Relaxed point defects in Sn2ZrN4 (Imma)

Each is one defect in a periodic cell, named by the atoms that it adds and removes. Nearby atoms may have rearranged, and its site needn't be the most stable one. Unless it was free, the lattice is the bulk crystal's, which may come from another functional.

N in place of one Sn atom (N49Sn23Zr12, charge -1), loosely relaxed in r2SCAN+rVV10:
84
Lattice="3.2056 -9.6189 -4.5382 -3.2056 -9.6189 4.5382 -6.4111 0 -9.0764" pbc="T T T"
N -3.2 -9.715 -11.499
Zr -4.704 -11.045 -11.309
N -1.522 -11.396 -9.151
Sn -3.194 -6.512 -9.178
Sn -3.029 -12.852 -9.1
N -1.571 -7.876 -9.057
N -4.703 -4.817 -9.138
N -4.646 -14.356 -9.036
N -4.885 -7.802 -9.031
N -4.571 -10.994 -8.842
N -3.705 -10.034 -8.457
Sn -6.429 -17.6 -7.979
Sn -6.399 -4.763 -7.893
Sn -6.486 -11.213 -7.787
N -3.378 -9.773 -7.189
Zr -1.612 -8.075 -7.054
Zr -4.889 -7.915 -7.005
N -3.182 -15.902 -6.893
N -3.172 -12.97 -6.898
N -3.197 -6.578 -6.889
N -3.197 -3.096 -6.873
N -6.409 -15.897 -6.818
Zr -4.805 -14.415 -6.819
N -0.027 -9.536 -6.776
N -6.418 -12.955 -6.732
N -6.433 -9.462 -6.74
N -6.44 -6.481 -6.726
N -6.421 -3.027 -6.718
Zr -4.803 -1.413 -6.645
Sn -3.154 -17.601 -5.729
Sn -3.244 -11.34 -5.666
Sn -3.187 -4.83 -5.747
N -1.526 -8.057 -4.673
N -4.935 -14.418 -4.617
N -1.479 -14.43 -4.575
Sn -0.037 -9.611 -4.564
N -7.885 -7.98 -4.593
N -4.906 -8.048 -4.65
N 1.452 -8.002 -4.62
Sn -0.057 -6.427 -4.589
Sn -6.458 -12.851 -4.482
Sn 0.032 -12.828 -4.49
N -7.858 -11.218 -4.468
N -4.93 -11.245 -4.482
N -1.509 -11.233 -4.49
Sn -6.393 -9.611 -4.546
Sn -6.374 -6.423 -4.543
N -4.859 -4.874 -4.485
N -1.499 -4.799 -4.497
N 1.464 -11.211 -4.45
Sn -3.229 -14.459 -3.389
Sn -3.208 -8.042 -3.422
Sn -3.143 -1.659 -3.368
N -0.021 -6.289 -2.385
Zr -1.626 -17.643 -2.271
N -0.029 -16.129 -2.297
N 0.046 -12.669 -2.279
Zr -4.792 -11.253 -2.284
Zr -1.568 -11.226 -2.258
N -6.341 -9.705 -2.33
N -0.014 -9.707 -2.321
Zr -4.773 -4.84 -2.256
Zr -1.6 -4.801 -2.274
Zr 1.582 -4.815 -2.269
N 0.001 -3.301 -2.301
N -3.245 -16.173 -2.23
N -3.179 -12.733 -2.227
N -3.188 -9.743 -2.218
N -3.184 -6.326 -2.221
N -3.187 -3.338 -2.165
Sn -0.064 -7.972 -1.202
Sn 0.02 -14.393 -1.148
Sn 0.015 -1.594 -1.092
N -1.725 -14.435 0.042
Sn -3.187 -12.833 -0.004
N -4.637 -11.226 -0.05
N -1.686 -11.214 -0.038
Sn -3.2 -9.613 -0.01
Sn -3.195 -6.414 0.011
N -1.699 -4.815 -0.038
N -4.673 -8.013 0.055
N -1.733 -8.012 0.069
N -3.213 -9.504 2.249
Zr -1.649 -7.997 2.304

N in place of one Sn atom (N49Sn23Zr12, charge -3), loosely relaxed in r2SCAN+rVV10:
84
Lattice="3.2056 -9.6189 -4.5382 -3.2056 -9.6189 4.5382 -6.4111 0 -9.0764" pbc="T T T"
N -3.208 -9.605 -11.533
Zr -4.829 -4.786 -11.31
Zr -4.794 -11.26 -11.179
N -3.208 -9.819 -10.267
N -4.905 -11.427 -9.125
N -1.517 -11.412 -9.117
Sn -3.207 -6.515 -9.097
N -4.691 -4.812 -9.123
N -4.672 -14.427 -8.996
Sn -3.206 -12.703 -8.976
N -4.857 -7.844 -9.005
N -1.558 -7.842 -9.003
Sn -6.407 -17.398 -8.063
Sn -6.475 -11.248 -7.872
Sn -6.389 -4.841 -7.9
Zr -4.764 -8.17 -6.967
Zr -1.651 -8.172 -6.969
N -3.194 -15.894 -6.885
N -3.203 -6.575 -6.852
N -3.204 -3.109 -6.862
Zr -4.802 -14.405 -6.78
N -3.191 -12.933 -6.796
Zr -7.992 -7.992 -6.82
N -6.418 -15.852 -6.745
N -6.431 -12.944 -6.716
N -6.456 -9.532 -6.731
N -3.204 -9.523 -6.699
N 0.046 -9.537 -6.731
N -6.411 -6.529 -6.729
N -6.414 -3.115 -6.744
Zr -4.817 -1.652 -6.632
Sn -3.197 -17.604 -5.72
Sn -3.225 -4.843 -5.723
Sn -3.202 -11.22 -5.638
N -4.947 -14.418 -4.583
N -1.485 -14.439 -4.584
N -7.879 -7.974 -4.618
N -4.958 -8.017 -4.603
N -1.452 -8.02 -4.603
N 1.476 -7.975 -4.621
Sn -6.363 -6.384 -4.581
Sn -0.046 -6.399 -4.584
Sn -6.437 -12.835 -4.502
Sn 0.027 -12.83 -4.509
N -4.937 -11.233 -4.457
N -1.472 -11.238 -4.455
Sn -6.427 -9.612 -4.514
Sn 0.02 -9.615 -4.517
N -4.914 -4.787 -4.472
N -1.514 -4.779 -4.487
N -7.89 -11.215 -4.442
N 1.479 -11.219 -4.446
Sn -3.208 -8.022 -3.454
Sn -3.231 -14.454 -3.379
Sn -3.146 -1.642 -3.329
N -0.011 -6.281 -2.367
Zr -1.624 -17.61 -2.285
N 0.002 -16.126 -2.301
N -0.002 -12.719 -2.338
Zr -4.819 -11.215 -2.274
Zr -1.597 -11.204 -2.276
N -6.439 -9.731 -2.309
N 0.024 -9.725 -2.312
Zr -4.801 -4.818 -2.279
Zr -1.601 -4.818 -2.271
N -0.014 -3.293 -2.301
N -3.203 -16.137 -2.194
N -3.205 -12.711 -2.224
N -3.209 -9.728 -2.241
N -3.201 -6.314 -2.237
N -3.187 -3.339 -2.158
Sn -0.014 -7.983 -1.183
Sn 0.027 -14.394 -1.139
Sn 0.002 -1.578 -1.103
N -1.743 -11.213 -0.055
N -1.7 -4.835 -0.052
Sn -3.207 -12.819 -0.005
N -4.671 -11.214 -0.048
Sn -3.208 -9.615 0.006
N -4.681 -8.016 0.044
N -1.736 -8.017 0.041
Sn -3.206 -6.412 -0.003
N -1.717 -14.415 0.06
N -3.205 -9.489 2.237

N in place of one Sn atom (N49Sn23Zr12, charge -5), loosely relaxed in r2SCAN+rVV10:
84
Lattice="3.2056 -9.6189 -4.5382 -3.2056 -9.6189 4.5382 -6.4111 0 -9.0764" pbc="T T T"
N -3.211 -9.708 -11.826
Zr -4.823 -4.796 -11.297
Zr -4.753 -11.074 -11.198
N -3.23 -9.925 -10.402
N -4.976 -11.592 -9.118
N -1.487 -11.491 -9.072
Sn -3.2 -6.525 -9.106
N -4.699 -4.826 -9.117
N -4.657 -14.479 -8.99
Sn -3.2 -12.674 -9.02
N -4.86 -7.833 -8.996
N -1.542 -7.827 -8.986
Sn -6.406 -17.47 -8.067
Sn -6.464 -11.272 -7.866
Sn -6.385 -4.8 -7.865
Zr -4.763 -8.16 -6.971
Zr -1.651 -8.173 -6.967
N -3.188 -15.893 -6.875
N -3.201 -3.092 -6.851
N -6.418 -15.892 -6.76
Zr -4.803 -14.402 -6.812
N -3.196 -12.948 -6.778
Zr -7.989 -7.981 -6.808
N -3.2 -6.568 -6.849
N -6.438 -12.966 -6.685
N -6.452 -9.531 -6.738
N -3.209 -9.519 -6.694
N 0.05 -9.533 -6.733
N -6.404 -6.526 -6.735
N -6.41 -3.082 -6.738
Zr -4.879 -1.447 -6.632
Sn -3.188 -17.589 -5.706
Sn -3.232 -4.816 -5.724
Sn -3.208 -11.224 -5.645
N -4.954 -14.427 -4.585
N -1.487 -14.444 -4.58
N -7.86 -7.975 -4.628
N -4.948 -8.027 -4.602
N -1.462 -8.011 -4.607
N 1.457 -7.952 -4.633
Sn -6.355 -6.399 -4.58
Sn -0.048 -6.39 -4.582
Sn -6.445 -12.849 -4.47
Sn 0.026 -12.834 -4.484
N -7.852 -11.236 -4.466
N -4.925 -11.235 -4.451
N -1.488 -11.228 -4.455
N 1.443 -11.234 -4.478
Sn -6.419 -9.621 -4.524
Sn 0.011 -9.61 -4.524
N -4.908 -4.828 -4.467
N -1.515 -4.774 -4.474
Sn -3.238 -14.453 -3.382
Sn -3.208 -8.033 -3.435
Sn -3.152 -1.663 -3.326
N -0.014 -6.28 -2.365
Zr -1.616 -17.602 -2.27
N 0.006 -16.11 -2.287
N -0.016 -12.702 -2.345
Zr -4.846 -11.233 -2.262
Zr -1.589 -11.22 -2.271
N -6.378 -9.691 -2.303
N -0.04 -9.684 -2.314
Zr -4.807 -4.804 -2.299
Zr -1.598 -4.809 -2.251
N -0.008 -3.293 -2.284
N -3.206 -16.128 -2.189
N -3.209 -12.719 -2.214
N -3.211 -9.728 -2.223
N -3.197 -6.317 -2.224
N -3.183 -3.355 -2.13
Sn -0.016 -7.969 -1.17
Sn 0.052 -14.345 -1.127
Sn 0.006 -1.571 -1.069
Sn -3.202 -12.815 0.01
N -4.656 -11.209 -0.034
N -1.747 -11.208 -0.042
Sn -3.205 -9.611 0.007
Sn -3.205 -6.404 0.009
N -1.688 -4.841 -0.041
N -1.711 -14.405 0.07
N -4.676 -8.008 0.057
N -1.737 -8.01 0.051
N -3.203 -9.482 2.258

N in place of one Sn atom (N49Sn23Zr12, charge +2, atomic moments summing to 0.7 μB), loosely relaxed in r2SCAN+rVV10:
84
Lattice="3.2056 -9.6189 -4.5382 -3.2056 -9.6189 4.5382 -6.4111 0 -9.0764" pbc="T T T"
N -3.208 -9.214 -11.564
N -3.206 -8.036 -11.616
N -4.647 -11.206 -9.175
N -1.744 -11.197 -9.173
N -4.647 -4.826 -9.175
Sn -3.199 -12.84 -9.126
N -4.709 -14.423 -9.02
N -4.635 -8.015 -9.023
N -1.751 -8.015 -9.016
Sn -3.202 -9.642 -8.888
Sn -3.202 -6.389 -8.886
Sn -6.41 -11.228 -7.947
Sn -6.411 -4.803 -7.947
N -6.415 -16.48 -7.039
N -3.218 -12.93 -6.859
N -3.22 -3.098 -6.859
N -3.229 -15.898 -6.837
Zr -4.708 -14.335 -6.828
N -6.4 -12.977 -6.787
N -6.385 -9.546 -6.801
N -3.21 -9.509 -6.794
N -0.031 -9.511 -6.784
N -6.385 -6.485 -6.801
N -3.21 -6.52 -6.794
N -6.4 -3.054 -6.788
Zr -4.713 -1.689 -6.829
Zr -8.058 -8.015 -6.685
Zr -4.884 -8.015 -6.745
Zr -1.601 -8.015 -6.736
Sn -3.238 -17.633 -5.713
Sn -3.209 -11.224 -5.661
Sn -3.209 -4.805 -5.661
N 1.313 -8.015 -4.758
N -7.717 -8.017 -4.693
N -4.95 -14.452 -4.635
N -1.472 -14.427 -4.6
Sn -6.406 -12.81 -4.585
Sn -0.006 -12.824 -4.574
N -4.86 -8.015 -4.584
N -1.505 -8.015 -4.57
N -7.913 -11.227 -4.483
N -4.939 -11.234 -4.484
N -1.482 -11.24 -4.482
N 1.489 -11.214 -4.48
Sn -6.41 -9.606 -4.545
Sn -0.024 -9.636 -4.536
Sn -6.411 -6.425 -4.543
Sn -0.023 -6.394 -4.536
N -4.939 -4.797 -4.484
N -1.482 -4.792 -4.482
Sn -3.195 -14.435 -3.402
Sn -3.197 -8.016 -3.365
Sn -3.196 -1.596 -3.401
Zr -1.626 -17.634 -2.392
N -0.029 -16.142 -2.343
N -3.212 -12.714 -2.25
N 0.02 -12.721 -2.3
Zr 1.509 -11.323 -2.276
Zr -4.787 -11.179 -2.267
Zr -1.621 -11.208 -2.266
N -6.433 -9.75 -2.299
N 0.034 -9.745 -2.307
N 0.036 -6.285 -2.307
Zr -4.784 -4.853 -2.268
Zr -1.622 -4.823 -2.266
Zr 1.506 -4.702 -2.275
N -3.212 -3.317 -2.25
N 0.019 -3.307 -2.299
N -3.236 -16.138 -2.246
N -3.194 -9.738 -2.229
N -3.193 -6.293 -2.228
Sn -0.009 -14.477 -1.141
Sn 0.017 -8.015 -1.134
Sn -0.009 -1.551 -1.14
N -4.679 -11.223 -0.062
N -1.716 -11.25 -0.068
N -1.716 -4.781 -0.068
Sn -3.213 -12.825 -0.037
Sn -3.163 -9.612 0.007
N -4.691 -8.015 -0.007
N -1.707 -8.015 0.043
Sn -3.163 -6.418 0.008
N -1.716 -14.435 0.06
N -3.234 -9.506 2.194

N in place of one Sn atom (N49Sn23Zr12, charge -2, atomic moments summing to 0.7 μB), loosely relaxed in r2SCAN+rVV10:
84
Lattice="3.2056 -9.6189 -4.5382 -3.2056 -9.6189 4.5382 -6.4111 0 -9.0764" pbc="T T T"
N -3.207 -9.548 -11.416
Zr -4.857 -11.299 -11.149
N -3.208 -9.561 -10.185
N -4.887 -11.438 -9.122
N -1.533 -11.425 -9.116
Sn -3.208 -6.506 -9.091
N -4.696 -4.804 -9.119
N -4.678 -14.443 -9.001
Sn -3.205 -12.733 -8.971
N -4.847 -7.862 -9.025
N -1.566 -7.86 -9.023
Sn -6.408 -17.371 -8.112
Sn -6.474 -11.251 -7.872
Sn -6.392 -4.821 -7.892
Zr -4.759 -8.18 -6.972
Zr -1.652 -8.182 -6.973
N -3.195 -15.898 -6.886
N -3.205 -6.582 -6.86
N -3.194 -3.116 -6.862
N -6.422 -15.87 -6.761
Zr -4.797 -14.414 -6.781
N -3.191 -12.94 -6.801
Zr -7.994 -7.993 -6.829
N -6.432 -12.946 -6.714
N -6.457 -9.529 -6.739
N -3.204 -9.53 -6.707
N 0.047 -9.535 -6.737
N -6.415 -6.527 -6.743
N -6.414 -3.078 -6.732
Zr -4.748 -1.696 -6.607
Sn -3.183 -17.605 -5.723
Sn -3.216 -4.862 -5.723
Sn -3.201 -11.227 -5.64
N -4.949 -14.419 -4.588
N -1.485 -14.436 -4.585
N -7.879 -7.987 -4.614
N -4.964 -8.027 -4.605
N -1.449 -8.026 -4.603
N 1.473 -7.983 -4.617
Sn -6.358 -6.389 -4.587
Sn -0.051 -6.401 -4.59
Sn -6.442 -12.83 -4.512
Sn 0.03 -12.824 -4.519
N -4.939 -11.241 -4.463
N -1.468 -11.243 -4.46
Sn -6.429 -9.623 -4.517
Sn 0.02 -9.621 -4.519
N -4.909 -4.804 -4.478
N -1.51 -4.784 -4.491
N -7.905 -11.204 -4.435
N 1.494 -11.206 -4.436
Sn -3.21 -8.021 -3.463
Sn -3.231 -14.46 -3.383
Sn -3.145 -1.641 -3.334
N -0.011 -6.281 -2.366
Zr -1.621 -17.613 -2.295
N 0.002 -16.125 -2.302
N -0.01 -12.72 -2.337
Zr -4.795 -11.212 -2.287
Zr -1.621 -11.2 -2.286
N -6.441 -9.74 -2.303
N 0.027 -9.734 -2.304
Zr -4.797 -4.83 -2.277
Zr -1.601 -4.819 -2.27
N -0.014 -3.297 -2.306
N -3.201 -16.147 -2.204
N -3.206 -12.715 -2.231
N -3.21 -9.724 -2.246
N -3.197 -6.317 -2.24
Zr 1.577 -4.783 -2.234
N -3.187 -3.338 -2.166
Sn -0.027 -7.981 -1.185
Sn 0.017 -14.405 -1.138
Sn 0.002 -1.578 -1.109
N -4.672 -11.219 -0.055
N -1.738 -11.218 -0.058
Sn -3.207 -12.821 -0.005
Sn -3.207 -9.621 0.016
N -4.673 -8.018 0.042
N -1.743 -8.016 0.039
Sn -3.206 -6.407 0
N -1.7 -4.823 -0.043
N -1.72 -14.418 0.059
N -3.204 -9.494 2.235

N in place of one Sn atom (N49Sn23Zr12, charge -4, atomic moments summing to 0.7 μB), loosely relaxed in r2SCAN+rVV10:
84
Lattice="3.2056 -9.6189 -4.5382 -3.2056 -9.6189 4.5382 -6.4111 0 -9.0764" pbc="T T T"
N -3.202 -9.647 -11.7
Zr -4.827 -4.793 -11.302
Zr -4.768 -11.157 -11.173
N -3.214 -9.855 -10.359
N -4.928 -11.486 -9.112
N -1.501 -11.453 -9.097
Sn -3.206 -6.522 -9.101
N -4.696 -4.819 -9.12
N -4.664 -14.448 -8.994
Sn -3.205 -12.691 -8.995
N -4.862 -7.833 -8.998
N -1.547 -7.829 -8.993
Sn -6.408 -17.429 -8.073
Sn -6.469 -11.264 -7.871
Sn -6.389 -4.818 -7.881
Zr -4.764 -8.169 -6.969
Zr -1.651 -8.172 -6.967
N -3.19 -15.894 -6.879
N -3.202 -6.573 -6.851
N -3.209 -3.1 -6.856
N -6.418 -15.872 -6.754
Zr -4.802 -14.406 -6.792
N -3.193 -12.94 -6.787
Zr -7.99 -7.989 -6.814
N -6.436 -12.957 -6.7
N -6.455 -9.535 -6.737
N -3.206 -9.52 -6.695
N 0.048 -9.538 -6.734
N -6.41 -6.526 -6.731
N -6.414 -3.093 -6.741
Zr -4.853 -1.543 -6.626
Sn -3.192 -17.598 -5.713
Sn -3.231 -4.83 -5.725
Sn -3.203 -11.222 -5.642
N -4.951 -14.421 -4.583
N -1.485 -14.441 -4.58
N -7.869 -7.973 -4.625
N -4.953 -8.022 -4.604
N -1.457 -8.016 -4.604
N 1.463 -7.964 -4.629
Sn -6.36 -6.391 -4.581
Sn -0.047 -6.394 -4.584
Sn -6.444 -12.842 -4.484
Sn 0.031 -12.833 -4.493
N -7.869 -11.226 -4.453
N -4.93 -11.236 -4.455
N -1.479 -11.235 -4.454
N 1.461 -11.226 -4.456
Sn -6.422 -9.616 -4.519
Sn 0.014 -9.613 -4.521
N -4.913 -4.807 -4.47
N -1.517 -4.777 -4.481
Sn -3.234 -14.456 -3.381
Sn -3.21 -8.031 -3.443
Sn -3.15 -1.654 -3.329
N -0.014 -6.282 -2.366
Zr -1.621 -17.61 -2.278
N 0.004 -16.12 -2.296
N 0 -12.709 -2.335
Zr -4.835 -11.228 -2.271
Zr -1.59 -11.216 -2.273
N -6.405 -9.712 -2.307
N -0.009 -9.705 -2.312
Zr -4.803 -4.811 -2.286
Zr -1.601 -4.815 -2.261
N -0.012 -3.294 -2.293
N -3.204 -16.134 -2.191
N -3.207 -12.718 -2.22
N -3.21 -9.733 -2.231
N -3.2 -6.318 -2.232
N -3.184 -3.347 -2.143
Sn -0.015 -7.975 -1.174
Sn 0.039 -14.376 -1.135
Sn 0.003 -1.578 -1.083
Sn -3.205 -12.819 0.001
N -4.664 -11.214 -0.041
N -1.746 -11.213 -0.047
Sn -3.208 -9.616 0.007
N -4.679 -8.013 0.05
N -1.738 -8.016 0.045
Sn -3.206 -6.41 0.003
N -1.695 -4.839 -0.045
N -1.714 -14.411 0.064
N -3.204 -9.49 2.249

Zr in place of one N atom (N47Sn24Zr13, charge +1), loosely relaxed in r2SCAN+rVV10:
84
Lattice="3.2056 -9.6189 -4.5382 -3.2056 -9.6189 4.5382 -6.4111 0 -9.0764" pbc="T T T"
N -3.192 -9.714 -11.236
Sn -3.219 -12.838 -9.094
N -1.69 -11.265 -9.134
N -4.654 -11.221 -9.096
N -4.654 -4.811 -9.095
N -4.759 -14.406 -9.036
Sn -3.108 -9.674 -9.013
N -1.63 -8.016 -8.987
Sn -3.109 -6.358 -9.013
N -4.406 -8.016 -8.858
Sn -6.444 -17.636 -7.885
Sn -6.418 -11.268 -7.94
Sn -6.419 -4.763 -7.94
N -3.212 -15.928 -6.886
N -3.182 -12.977 -6.886
N -6.385 -9.502 -6.856
N 0.05 -9.521 -6.897
Zr -1.533 -8.016 -6.892
N -6.385 -6.529 -6.857
N -3.182 -3.055 -6.886
Zr -4.805 -14.425 -6.803
N -6.443 -12.976 -6.761
N -3.128 -9.511 -6.765
Zr -7.995 -8.016 -6.799
N -3.128 -6.521 -6.765
N -6.444 -3.055 -6.761
Zr -4.804 -1.607 -6.804
N -6.398 -15.939 -6.697
Zr -4.737 -8.016 -6.704
Sn -3.146 -17.635 -5.709
Sn -3.212 -11.283 -5.691
Sn -3.211 -4.748 -5.691
Sn -0.032 -9.691 -4.784
Sn -0.031 -6.34 -4.785
N 1.623 -8.016 -4.683
N -1.476 -14.45 -4.645
N -4.896 -14.385 -4.595
Sn -6.425 -12.813 -4.556
Sn -6.567 -9.659 -4.583
N -8.007 -8.015 -4.636
N -5.276 -8.015 -4.632
Sn -6.567 -6.372 -4.584
Sn 0 -12.856 -4.527
N -1.525 -11.37 -4.483
N -7.964 -11.244 -4.498
N -4.97 -11.186 -4.527
N 1.453 -11.193 -4.482
N -4.969 -4.846 -4.527
N -1.525 -4.662 -4.482
Sn -3.582 -8.015 -3.663
Sn -3.163 -14.366 -3.438
Sn -3.162 -1.664 -3.438
Zr -1.149 -8.015 -2.813
N -3.156 -16.129 -2.359
N 0.034 -16.125 -2.373
N 0.019 -12.688 -2.306
Zr -4.775 -11.176 -2.311
Zr -1.589 -11.231 -2.287
N -6.417 -9.722 -2.348
N -3.119 -9.67 -2.303
N -3.119 -6.361 -2.302
Zr -4.773 -4.856 -2.311
Zr -1.588 -4.8 -2.287
N 0.019 -3.343 -2.306
Zr -1.538 -17.635 -2.235
N -3.187 -12.693 -2.225
Zr 1.578 -11.135 -2.247
Zr 1.579 -4.897 -2.246
N -3.187 -3.338 -2.226
N -0.01 -9.611 -1.974
N -0.01 -6.419 -1.973
Sn -0.039 -14.429 -1.191
Sn -0.038 -1.602 -1.191
Sn 0.202 -8.016 -0.522
N -1.73 -11.253 -0.056
N -4.681 -11.2 -0.107
N -1.731 -4.777 -0.056
Sn -3.204 -12.794 0.011
Sn -3.2 -9.628 -0.02
N -4.634 -8.016 0.008
N -1.767 -8.015 0.027
Sn -3.201 -6.402 -0.02
N -1.752 -14.457 0.058
N -3.171 -9.524 2.165

Zr in place of one N atom (N47Sn24Zr13, charge +3), loosely relaxed in r2SCAN+rVV10:
84
Lattice="3.2056 -9.6189 -4.5382 -3.2056 -9.6189 4.5382 -6.4111 0 -9.0764" pbc="T T T"
Zr -4.801 -11.221 -11.344
N -3.206 -9.73 -11.283
Sn -3.196 -12.813 -9.061
N -4.657 -11.174 -9.098
N -1.7 -11.222 -9.105
Sn -3.107 -9.657 -9.134
N -1.625 -8.016 -9.126
Sn -3.107 -6.375 -9.133
N -4.657 -4.858 -9.099
N -4.7 -14.41 -9.025
N -4.432 -8.016 -9.011
Sn -6.35 -17.635 -7.905
Sn -6.414 -11.274 -7.935
Sn -6.414 -4.756 -7.935
Zr -1.433 -8.016 -7.097
Zr -4.955 -8.016 -6.96
N -3.208 -15.919 -6.888
N -6.437 -9.524 -6.863
N -6.436 -6.507 -6.863
Zr -8.005 -14.429 -6.807
Zr -4.774 -14.415 -6.825
N -3.194 -12.941 -6.845
N 0.038 -9.493 -6.783
N -3.194 -3.09 -6.845
Zr -4.774 -1.617 -6.824
N -6.411 -15.922 -6.745
N -6.427 -12.973 -6.747
N -6.428 -3.058 -6.746
N -3.141 -9.388 -6.568
N -3.141 -6.644 -6.568
Sn -3.029 -17.635 -5.786
Sn -3.189 -11.263 -5.658
Sn -3.188 -4.768 -5.658
N -5.209 -8.015 -4.776
N -7.942 -8.015 -4.655
Sn -3.198 -8.016 -4.712
N -4.906 -14.427 -4.567
N -1.503 -14.382 -4.578
Sn -6.471 -9.644 -4.591
N 1.595 -8.015 -4.589
Sn -6.47 -6.387 -4.591
Sn -6.402 -12.837 -4.523
Sn -0.011 -12.779 -4.539
N -7.905 -11.24 -4.487
N -4.941 -11.22 -4.496
N 1.478 -11.177 -4.464
Sn 0.034 -9.57 -4.547
Sn 0.034 -6.462 -4.547
N -4.94 -4.811 -4.496
N -1.47 -11.178 -4.449
N -1.469 -4.854 -4.449
Sn -3.19 -14.415 -3.374
Sn -3.189 -1.616 -3.374
N -6.413 -9.731 -2.35
N 0.02 -16.129 -2.304
N 0.024 -12.707 -2.276
Zr -4.773 -11.174 -2.292
N -0.116 -9.623 -2.272
Zr -2.087 -8.016 -2.262
N -0.116 -6.409 -2.272
Zr -4.771 -4.858 -2.293
N 0.025 -3.325 -2.276
Zr -1.544 -17.634 -2.21
N -3.168 -16.157 -2.246
N -3.217 -12.731 -2.21
Zr -1.605 -11.305 -2.227
Zr -1.604 -4.727 -2.227
N -3.216 -3.3 -2.21
N -3.161 -9.778 -2.124
N -3.161 -6.253 -2.124
Sn -0.005 -14.422 -1.134
Sn -0.005 -1.609 -1.134
Sn 0.333 -8.016 -1.026
N -1.686 -8.015 -0.083
Sn -3.216 -12.871 -0.001
N -4.708 -11.268 -0.039
N -1.732 -11.285 -0.014
N -1.731 -4.746 -0.014
N -1.727 -14.473 0.074
Sn -3.232 -9.723 0.105
N -4.605 -8.016 0.065
Sn -3.232 -6.307 0.105
N -3.186 -9.52 2.234
Zr -1.615 -8.016 2.261

Zr in place of one N atom (N47Sn24Zr13, charge +5), loosely relaxed in r2SCAN+rVV10:
84
Lattice="3.2056 -9.6189 -4.5382 -3.2056 -9.6189 4.5382 -6.4111 0 -9.0764" pbc="T T T"
N -3.161 -9.71 -11.348
N -4.675 -11.219 -9.229
Sn -3.18 -12.813 -9.118
N -1.712 -11.203 -9.137
Sn -3.228 -9.632 -9.052
Sn -3.219 -6.493 -9.089
N -4.69 -4.841 -9.13
N -4.875 -14.284 -8.978
N -4.705 -8.052 -9.016
N -1.728 -8.04 -9.025
Sn -6.43 -17.594 -7.936
Sn -6.445 -4.819 -7.914
N -3.281 -12.959 -6.897
N -3.217 -9.519 -6.852
N -3.201 -6.515 -6.858
N -3.209 -15.93 -6.839
Zr -4.708 -14.589 -6.754
Zr -1.582 -14.378 -6.797
N -0.017 -9.518 -6.786
Zr -4.795 -8.003 -6.783
Zr -1.61 -8.007 -6.813
N -6.44 -6.514 -6.75
N -6.378 -3.069 -6.82
N -6.414 -15.903 -6.731
N -3.208 -3.1 -6.659
Zr -4.806 -1.578 -6.718
N -6.384 -9.417 -6.56
Sn -6.388 -11.412 -6.424
Sn -3.164 -11.248 -5.734
Sn -3.204 -17.64 -5.647
Sn -3.203 -4.886 -5.603
N -4.945 -14.457 -4.586
N -1.475 -14.432 -4.591
N -7.773 -11.287 -4.647
N -5.035 -11.287 -4.632
N -1.45 -11.256 -4.552
N 1.458 -11.249 -4.556
Sn -0.005 -9.601 -4.594
N -1.485 -8.018 -4.607
N 1.496 -7.985 -4.625
N -7.929 -7.908 -4.575
Sn -6.416 -6.364 -4.584
Sn -0.008 -6.434 -4.566
Sn 0.004 -12.856 -4.527
N -4.903 -7.938 -4.55
N -4.97 -4.798 -4.479
N -1.441 -4.833 -4.483
Sn -6.417 -9.405 -4.336
Sn -6.423 -13.049 -4.122
Sn -3.179 -14.448 -3.373
Sn -3.184 -7.976 -3.392
Sn -3.203 -1.597 -3.396
N 0.01 -16.275 -2.467
Zr -1.681 -11.137 -2.434
Zr 1.698 -11.122 -2.44
N 0.006 -9.756 -2.39
N 0.078 -3.364 -2.366
Zr -1.608 -17.721 -2.314
N -3.236 -12.701 -2.283
N -6.413 -9.73 -2.281
N -3.244 -9.728 -2.283
N -0.007 -6.354 -2.312
N -3.203 -6.262 -2.257
Zr -1.629 -4.766 -2.275
N -3.202 -3.32 -2.256
N -3.168 -16.15 -2.213
N 0.003 -12.726 -2.171
Zr -4.803 -11.206 -2.217
Zr 1.481 -5.001 -2.225
Sn -0.016 -14.72 -1.296
Sn 0.003 -8.106 -1.152
Sn -0.028 -1.665 -1.199
N -1.734 -11.243 -0.158
Sn -3.228 -12.841 -0.055
Zr 0.016 -12.279 -0.066
N -4.7 -11.222 -0.077
Sn -3.195 -6.457 -0.081
N -1.729 -4.808 -0.059
Sn -3.189 -9.645 -0.024
N -1.715 -8.055 0.013
N -4.674 -8.04 0.018
N -1.564 -14.326 0.094
N -3.188 -9.569 2.207
Zr -1.582 -8.102 2.213
